Relaxed surfaces of Nb3Te2Br4 (P-1)

Miller indices refer to the conventional cell with roughly a = 10.7 Å, b = 7.2 Å, c = 7.6 Å, alpha = 96.8°, beta = 76.5°, gamma = 60.5°. A slab's termination, or an adsorbate's site, needn't be the most stable one. Unless it was free, the lattice is the bulk crystal's, which may come from another functional.

A (001) slab (16 Br, 12 Nb and 8 Te atoms), relaxed in r2SCAN+D4:
36
Lattice="7.2258 0 0 1.9717 9.2782 0 0 0 26.1733" pbc="T T F"
Te 8.06 5.586 7.387
Te 6.326 8.683 7.38
Br 2.514 2.488 7.67
Br 6.168 2.516 8.142
Br 4.419 5.56 8.11
Br 2.743 8.693 8.065
Nb 3 0.583 9.418
Nb 6.67 6.829 9.432
Nb 1.108 3.843 9.471
Nb 5.873 0.148 9.569
Nb 3.984 3.408 9.627
Nb 2.281 6.441 9.607
Br 0.816 1.471 10.899
Br 4.53 7.712 10.93
Br 6.21 4.578 10.962
Br 4.468 1.502 11.381
Te 2.623 4.583 11.66
Te 8.116 7.683 11.654
Te 6.96 2.951 14.519
Te 5.228 6.051 14.513
Br 3.382 9.132 14.792
Br 3.32 2.922 15.243
Br 1.64 6.056 15.211
Br 7.034 9.163 15.274
Nb 3.866 7.226 16.546
Nb 7.231 1.208 16.604
Nb 5.569 4.193 16.566
Nb 1.181 3.805 16.742
Nb 6.743 6.791 16.703
Nb 2.879 0.772 16.756
Br 8.909 8.118 18.031
Br 5.108 1.94 18.108
Br 3.431 5.074 18.063
Br 5.336 8.145 18.504
Te 1.525 1.95 18.793
Te 7.016 5.047 18.786
